Relaxed structures from a DFT study of interstitial H in amorphous In-Ga-Zn oxide (In:Ga:Zn = 10:1:1)

They can include metastable forms and reference structures, such as a clean host or a free molecule. Learned potentials proposed many of the starting structures, and made any amorphous part.

A periodic cell (Ga6HIn60O105Zn6, charge -1), relaxed in HSE06:
178
Lattice="13.3636 0 0 0 13.3636 0 0 0 13.3636" pbc="T T T"
O 0.392 1.833 0.035
In 4.188 3.298 0.165
In 6.372 10.066 0.159
In 10.608 3.651 0.316
O 3.384 8.134 0.26
In 8.225 6.56 0.438
O 0.897 6.119 0.552
In 7.481 3.033 0.774
O 2.213 13.018 0.817
O 4.242 5.478 0.948
O 11.072 1.644 1.006
O 1.434 9.883 0.951
O 12.534 4.139 1.105
Zn 8.296 12.593 1.223
O 6.73 8.2 1.266
O 4.569 10.646 1.264
O 2.509 3.055 1.352
O 7.226 4.981 1.446
O 10.017 9.768 1.45
In 2.662 6.713 1.591
In 12.905 9.386 1.565
O 5.611 2.833 1.78
O 7.388 10.994 1.813
O 4.589 0.127 1.854
O 7.838 1.109 1.864
In 12.902 2.212 1.995
O 10.095 12.769 2.082
O 12.283 7.607 2.235
In 2.688 1.151 2.281
O 9.558 3.502 2.327
In 2.908 9.919 2.385
O 8.891 7.021 2.496
Zn 5.136 4.598 2.567
In 13.047 5.694 2.554
In 8.257 9.095 2.584
In 9.779 1.369 2.829
In 6.066 1.004 2.922
Zn 5.623 7.721 2.876
O 12.537 10.905 2.895
O 3.734 8.033 3.042
In 5.59 11.169 3.025
In 10.505 11.046 3.099
O 0.795 1.101 3.215
In 7.962 5.355 3.319
O 1.613 6.309 3.324
Zn 10.692 7.449 3.316
O 0.423 3.835 3.48
O 11.622 2.128 3.822
O 5.948 5.962 3.76
O 3.604 11.338 3.798
O 11.388 5.728 3.88
O 1.508 9.316 3.863
O 6.454 9.323 3.855
O 4.02 3.759 4.056
O 9.87 9.095 4.063
O 6.532 12.566 4.096
O 3.395 1.025 4.329
In 10.591 3.923 4.29
In 2.186 4.584 4.348
In 0.247 10.692 4.604
O 8.558 4.18 4.815
O 9.112 1.161 4.884
O 6.073 1.655 4.851
In 0.157 2.267 4.893
Ga 3.032 12.679 4.903
In 2.589 7.896 4.958
O 10.183 11.544 5.075
Ga 4.444 2.447 5.3
O 1.259 12.278 5.429
O 3.178 5.984 5.694
In 7.623 2.648 5.825
In 5.296 5.699 5.866
In 6.23 9.071 5.921
Ga 9.584 13.04 5.896
O 12.407 9.82 5.974
O 1.325 3.741 6.107
In 10.255 9.614 6.114
In 6.205 12.742 6.091
O 6.709 7.127 6.232
O 4.045 8.934 6.205
O 5.772 3.71 6.32
O 11.314 3.754 6.263
O 0.951 7.404 6.279
O 4.027 12.496 6.447
O 13.354 1.371 6.767
O 11.145 7.586 6.949
Ga 12.865 8.284 6.894
O 8.287 9.175 6.85
O 8.131 12.557 6.932
O 3.606 2.231 6.964
O 6.017 10.792 7.076
In 11.164 1.984 7.242
O 10.773 0.005 7.281
In 1.604 5.669 7.344
O 8.986 5.452 7.446
In 0.665 12.662 7.372
O 8.788 2.343 7.506
In 11.124 5.53 7.474
O 6.127 0.858 7.58
In 3.859 10.572 7.552
In 1.579 2.499 7.86
In 8.036 7.207 7.919
O 4.94 5.689 7.964
O 1.806 10.846 8.148
In 4.167 0.471 8.194
In 4.663 3.662 8.248
O 13.104 5.18 8.226
O 10.328 10.402 8.155
In 8.074 10.809 8.181
O 2.05 0.406 8.49
In 7.921 0.779 8.738
O 2.565 4.254 8.728
O 13.02 8.736 8.669
In 8.675 3.961 8.946
O 2.353 6.957 8.902
In 4.514 7.34 9.068
O 12.954 12.532 9.114
O 11.649 2.235 9.2
O 6.527 7.719 9.284
O 4.11 12.024 9.288
In 10.941 12.134 9.256
In 1.557 8.875 9.424
O 3.788 9.297 9.381
O 6.325 3.459 9.534
O 10.672 4.862 9.485
In 11.113 8.838 9.497
O 8.931 12.434 9.526
O 9.227 7.979 9.572
O 4.067 1.998 9.686
O 0.785 2.509 9.897
O 7.007 10.518 9.931
In 12.566 4.084 10.008
In 2.083 11.981 10.043
Zn 13.044 0.865 10.138
O 8.816 2.196 10.159
O 8.151 5.427 10.264
O 6.694 0.264 10.376
In 2.327 5.502 10.53
Ga 10.516 2.001 10.693
In 5.025 10.691 10.658
In 6.29 5.031 10.937
O 4.356 6.1 10.918
O 11.677 7.287 10.913
In 7.551 8.552 10.918
O 1.013 10.378 10.918
O 11.022 10.486 10.929
In 2.487 1.943 11.042
In 5.732 1.877 11.005
In 9.917 6.185 11.049
O 11.267 0.336 11.071
O 1.36 0.161 11.306
In 7.822 12.106 11.338
O 0.408 5.127 11.411
O 1.631 7.788 11.369
O 11.369 3.233 11.733
Zn 12.737 10.749 11.837
O 5.578 8.983 11.872
O 3.32 11.23 11.861
O 2.705 3.834 11.983
In 13.222 7.108 12.242
O 6.74 6.501 12.314
O 9.085 7.804 12.306
O 8.194 10.218 12.309
O 4.106 1.306 12.392
O 5.999 3.439 12.387
O 5.914 11.854 12.41
In 2.294 9.506 12.472
In 10.152 9.518 12.743
In 4.899 7.113 12.792
O 8.986 12.938 12.83
H 8.763 2.705 12.976
O 9.809 5.4 13.027
O 12.324 9.079 12.963
Ga 0.815 0.054 13.109
O 12.73 12.255 13.126
In 10.948 13.316 13.186
In 0.964 3.968 13.268
In 4.147 12.623 13.348

A periodic cell (Ga6HIn60O105Zn6, charge -1), relaxed in r2SCAN:
178
Lattice="13.3636 0 0 0 13.3636 0 0 0 13.3636" pbc="T T T"
O 0.451 1.868 0.005
In 6.314 10.001 0.102
In 4.252 3.332 0.186
O 3.42 8.155 0.194
In 10.646 3.61 0.305
O 0.914 6.149 0.563
In 8.155 6.422 0.606
O 2.229 13.032 0.85
O 11.118 1.597 0.932
O 4.275 5.535 0.893
O 1.436 9.866 0.951
In 7.615 3.302 1.093
O 12.505 4.202 1.067
O 6.671 8.185 1.234
O 4.538 10.66 1.226
Zn 8.263 12.634 1.177
O 2.545 3.121 1.371
O 10.098 9.786 1.386
In 2.673 6.807 1.574
In 12.873 9.472 1.569
O 7.39 11.002 1.69
O 4.667 0.098 1.843
O 7.886 1.186 1.751
O 5.63 2.889 1.824
O 7.112 5.161 1.939
In 12.937 2.246 1.96
O 10.078 12.752 2.025
O 9.573 3.392 2.237
O 12.26 7.661 2.213
In 2.729 1.191 2.277
In 8.259 9.166 2.491
In 2.813 10.101 2.46
Zn 5.185 4.715 2.576
In 13.049 5.766 2.561
O 8.863 7.104 2.611
In 9.834 1.32 2.818
Zn 5.481 7.93 2.8
In 6.117 1.065 2.9
O 12.575 10.992 2.926
In 5.628 11.27 2.944
O 3.614 8.19 3.006
In 10.532 11.059 3.084
O 0.836 1.192 3.222
O 1.633 6.379 3.332
Zn 10.704 7.552 3.34
O 0.42 3.91 3.43
O 11.62 2.203 3.743
O 5.566 6.231 3.809
O 6.469 9.387 3.809
O 3.732 11.388 3.83
O 11.364 5.801 3.893
In 7.677 5.96 3.913
O 9.781 9.188 4.019
O 1.505 9.511 4.044
O 6.699 12.613 4.009
O 4.09 3.84 4.084
In 10.486 3.994 4.179
O 3.544 1.089 4.263
In 2.209 4.599 4.302
O 8.462 4.236 4.675
In 0.12 10.824 4.796
O 9.176 1.211 4.896
O 6.139 1.655 4.872
In 0.1 2.355 4.891
In 2.52 7.917 4.939
Ga 3.114 12.76 4.878
O 10.24 11.615 5.066
Ga 4.507 2.491 5.293
O 1.389 12.44 5.31
O 12.209 9.327 5.539
O 3.111 5.997 5.724
In 7.666 2.717 5.828
In 5.198 5.74 5.869
O 6.992 6.963 5.886
In 6.294 8.999 5.873
Ga 9.624 13.082 5.921
In 6.26 12.804 6.014
O 1.341 3.742 6.074
In 10.218 9.68 6.061
O 11.301 3.75 6.155
O 0.882 7.313 6.247
O 5.804 3.752 6.317
O 4.15 8.781 6.258
H 12.645 11.67 6.365
O 4.132 12.539 6.41
O 13.283 1.449 6.771
Ga 12.782 8.177 6.834
O 8.301 9.112 6.837
O 3.638 2.265 6.949
O 8.153 12.559 6.913
O 6.069 10.778 6.995
In 11.158 2.02 7.245
In 1.603 5.64 7.327
O 11.062 7.531 7.271
In 0.542 12.684 7.252
O 10.735 0.038 7.375
O 8.98 5.35 7.373
O 8.822 2.339 7.518
In 11.13 5.439 7.458
In 3.911 10.581 7.486
O 6.168 0.894 7.577
In 1.581 2.498 7.845
In 8.117 7.138 7.859
O 5.059 5.721 7.95
O 10.323 10.406 8.1
O 1.85 10.817 8.054
In 8.05 10.798 8.142
In 4.18 0.497 8.159
O 13.107 5.1 8.217
In 4.704 3.674 8.267
O 2.022 0.404 8.382
O 13.053 8.879 8.522
In 7.944 0.745 8.741
O 2.61 4.266 8.73
O 2.376 6.969 8.847
O 6.523 7.927 8.95
In 8.616 3.929 8.958
In 4.516 7.388 8.988
O 11.656 2.255 9.22
O 4.081 12.059 9.243
O 13.029 12.527 9.2
In 1.583 8.913 9.328
O 3.806 9.331 9.349
In 10.99 12.116 9.259
In 11.141 8.809 9.371
O 10.63 4.83 9.492
O 8.96 12.388 9.52
O 6.385 3.457 9.558
O 4.114 2.003 9.695
O 9.198 7.999 9.694
O 0.808 2.522 9.909
O 6.98 10.55 9.914
In 1.991 12.023 9.92
In 12.586 4.092 10.027
O 8.084 5.588 10.082
Zn 13.069 0.884 10.153
O 8.8 2.189 10.214
O 6.713 0.221 10.388
In 2.372 5.563 10.535
In 4.973 10.759 10.62
Ga 10.521 2.009 10.701
O 11.736 7.263 10.784
In 7.392 8.527 10.774
O 4.463 6.111 10.863
In 9.891 6.252 10.907
O 1.038 10.362 10.875
O 11.034 10.421 10.894
In 5.793 1.861 11.046
In 6.379 5.003 11.026
O 11.285 0.358 11.094
In 2.527 1.977 11.059
O 1.403 0.186 11.301
O 1.681 7.762 11.308
In 7.854 12.001 11.307
O 0.429 5.137 11.422
O 11.329 3.317 11.721
O 5.49 8.979 11.768
Zn 12.749 10.725 11.772
O 3.307 11.291 11.856
O 2.774 3.888 11.98
O 6.883 6.663 12.247
In 13.251 7.134 12.205
O 8.224 9.846 12.255
O 4.149 1.329 12.423
O 6.093 3.452 12.447
In 2.315 9.526 12.445
O 5.971 11.807 12.385
In 10.221 9.269 12.708
In 4.933 7.101 12.76
O 9.679 7.227 12.771
O 9.012 12.801 12.79
O 12.404 9.05 12.924
Ga 0.853 0.062 13.095
O 8.826 4.46 13.126
O 12.797 12.21 13.1
In 10.975 13.211 13.184
In 1.025 4.02 13.279
In 4.168 12.614 13.341

A periodic cell (Ga6HIn60O105Zn6, charge -1), relaxed in HSE06:
178
Lattice="13.3636 0 0 0 13.3636 0 0 0 13.3636" pbc="T T T"
O 0.438 1.874 0.001
In 6.331 10.007 0.104
In 4.263 3.311 0.171
O 3.406 8.143 0.189
In 10.655 3.595 0.311
O 0.915 6.133 0.545
In 8.139 6.41 0.612
O 2.235 13.048 0.817
O 11.118 1.591 0.932
O 4.267 5.534 0.893
O 1.451 9.874 0.962
O 12.511 4.188 1.064
In 7.653 3.295 1.183
O 6.685 8.2 1.247
O 4.56 10.659 1.232
Zn 8.292 12.626 1.188
O 2.56 3.092 1.33
O 10.068 9.775 1.398
In 2.671 6.79 1.563
In 12.909 9.445 1.583
O 7.392 11.001 1.705
O 4.657 0.136 1.808
O 7.891 1.173 1.791
O 5.653 2.89 1.807
In 12.934 2.242 1.955
O 7.122 5.161 1.967
O 10.094 12.747 2.051
O 12.283 7.651 2.224
In 2.73 1.184 2.259
O 9.594 3.357 2.274
In 8.26 9.162 2.501
In 2.836 10.081 2.457
Zn 5.178 4.711 2.571
In 13.053 5.748 2.553
O 8.846 7.105 2.627
In 9.851 1.302 2.84
Zn 5.484 7.92 2.804
In 6.102 1.056 2.894
O 12.572 10.949 2.934
O 3.611 8.172 2.998
In 5.637 11.246 2.95
In 10.541 11.044 3.084
O 0.842 1.194 3.198
O 1.63 6.369 3.311
Zn 10.7 7.535 3.317
O 0.44 3.904 3.425
O 11.64 2.206 3.754
O 5.579 6.221 3.825
O 6.472 9.384 3.819
O 3.732 11.396 3.794
O 11.364 5.773 3.851
In 7.675 5.961 3.924
O 9.794 9.185 4.027
O 1.519 9.51 4.039
O 6.633 12.619 4.03
O 4.058 3.833 4.064
In 10.494 3.984 4.194
O 3.542 1.075 4.251
In 2.202 4.617 4.313
O 8.477 4.263 4.697
O 6.143 1.696 4.843
In 0.139 10.819 4.788
O 9.185 1.211 4.896
In 0.133 2.34 4.864
In 2.519 7.925 4.938
Ga 3.122 12.748 4.868
O 10.224 11.614 5.061
Ga 4.501 2.494 5.272
O 1.401 12.42 5.31
O 12.227 9.373 5.598
O 3.105 6.012 5.716
In 7.658 2.735 5.809
In 5.19 5.756 5.875
O 6.97 6.989 5.904
In 6.283 9.01 5.871
Ga 9.616 13.083 5.919
In 6.251 12.773 6.035
O 1.341 3.743 6.068
In 10.224 9.697 6.062
O 11.25 3.77 6.183
O 4.141 8.816 6.226
O 5.789 3.771 6.303
O 0.895 7.333 6.265
H 12.634 11.715 6.339
O 4.126 12.513 6.408
O 13.284 1.463 6.744
O 8.303 9.129 6.843
O 3.644 2.261 6.935
Ga 12.791 8.187 6.86
O 8.15 12.545 6.906
O 6.064 10.763 7.009
In 11.166 2.031 7.237
In 0.527 12.7 7.233
In 1.603 5.655 7.334
O 11.078 7.527 7.263
O 10.712 0.068 7.373
O 8.971 5.391 7.422
O 8.775 2.358 7.508
In 11.123 5.452 7.479
In 3.9 10.569 7.494
O 6.154 0.848 7.581
In 1.589 2.5 7.825
O 5.004 5.73 7.938
In 8.117 7.179 7.852
In 4.165 0.484 8.142
O 10.321 10.406 8.108
O 1.854 10.798 8.075
In 8.051 10.807 8.147
In 4.7 3.676 8.243
O 13.11 5.111 8.209
O 2.012 0.399 8.352
O 13.053 8.851 8.561
In 7.942 0.758 8.735
O 2.61 4.263 8.709
O 2.369 6.962 8.88
In 8.608 3.942 8.956
In 4.514 7.372 9.024
O 6.531 7.864 9.007
O 11.666 2.28 9.204
In 10.978 12.12 9.247
O 13.003 12.542 9.171
O 3.821 9.317 9.343
O 4.071 12.056 9.251
In 11.139 8.819 9.392
In 1.583 8.914 9.357
O 6.36 3.482 9.54
O 10.649 4.845 9.495
O 8.955 12.396 9.513
O 4.104 1.993 9.666
O 9.201 7.991 9.696
O 0.819 2.525 9.882
O 6.985 10.551 9.915
In 1.987 12.023 9.903
In 12.598 4.102 10.011
Zn 13.067 0.891 10.131
O 8.817 2.202 10.176
O 8.116 5.528 10.171
O 6.746 0.257 10.402
In 2.377 5.522 10.517
In 4.976 10.748 10.621
Ga 10.528 2.041 10.68
O 11.725 7.284 10.823
In 7.402 8.535 10.787
O 4.446 6.106 10.872
In 9.902 6.261 10.906
O 1.046 10.391 10.884
O 11.036 10.412 10.902
In 5.77 1.872 11.017
In 2.532 1.971 11.034
In 6.368 5.001 11.034
O 11.277 0.388 11.079
O 1.408 0.192 11.278
O 1.668 7.807 11.323
In 7.851 12.018 11.303
O 0.444 5.144 11.401
O 11.32 3.338 11.718
O 5.507 8.98 11.779
Zn 12.746 10.72 11.786
O 3.331 11.272 11.867
O 2.76 3.868 11.965
In 13.266 7.137 12.197
O 6.852 6.642 12.277
O 8.233 9.838 12.254
O 4.145 1.318 12.388
O 6.046 3.449 12.402
O 5.979 11.8 12.377
In 2.316 9.54 12.458
In 10.218 9.25 12.732
In 4.917 7.104 12.753
O 9.65 7.219 12.773
O 9.032 12.764 12.793
O 12.399 9.05 12.951
Ga 0.855 0.076 13.074
O 12.79 12.243 13.078
O 8.826 4.426 13.202
In 10.977 13.236 13.154
In 1.031 4.009 13.27
In 4.174 12.617 13.33
